Relaxed crystal structures

U2Co2Sn (P4/mbm), no spin, relaxed in r2SCAN:
{"group": "P4/mbm", "cell": {"a": 7.287, "c": 3.356}, "sites": [["U", "4h", 0.1657, 0.6657, 0.5], ["Co", "4g", 0.3652, 0.8652, 0], ["Sn", "2a", 0, 0, 0]]}

U2Co2Sn (Pbam), relaxed in r2SCAN:
{"group": "Pbam", "cell": {"a": 7.018, "b": 7.418, "c": 3.619}, "sites": [["U", "4h", 0.1596, 0.6787, 0.5], ["Co", "4g", 0.3766, 0.8577, 0], ["Sn", "2a", 0, 0, 0]]}

UCo (Pmma), relaxed in r2SCAN:
{"group": "Pmma", "cell": {"a": 4.315, "b": 2.962, "c": 4.971}, "sites": [["U", "2e", 0.25, 0, 0.181], ["Co", "2f", 0.25, 0.5, 0.6575]]}

UCo2Sn (Fm-3m), relaxed in r2SCAN:
{"group": "Fm-3m", "cell": {"a": 6.485}, "sites": [["U", "4a", 0, 0, 0], ["Sn", "4b", 0.5, 0.5, 0.5], ["Co", "8c", 0.25, 0.25, 0.25]]}

UCoNi (Imma), relaxed in r2SCAN:
{"group": "Imma", "cell": {"a": 4.775, "b": 5.015, "c": 6.945}, "sites": [["U", "4e", 0, 0.25, 0.1276], ["Co", "4b", 0, 0, 0.5], ["Ni", "4d", 0.25, 0.25, 0.75]]}

UCoH (Cmcm), relaxed in r2SCAN:
{"group": "Cmcm", "cell": {"a": 3.489, "b": 11.674, "c": 3.814}, "sites": [["U", "4c", 0, 0.1335, 0.25], ["Co", "4c", 0, 0.424, 0.25], ["H", "4c", 0, 0.7581, 0.25]]}

UCoH (Cmcm), no spin, relaxed in r2SCAN:
{"group": "Cmcm", "cell": {"a": 3.376, "b": 11.818, "c": 3.696}, "sites": [["U", "4c", 0, 0.1345, 0.25], ["Co", "4c", 0, 0.4229, 0.25], ["H", "4c", 0, 0.7565, 0.25]]}
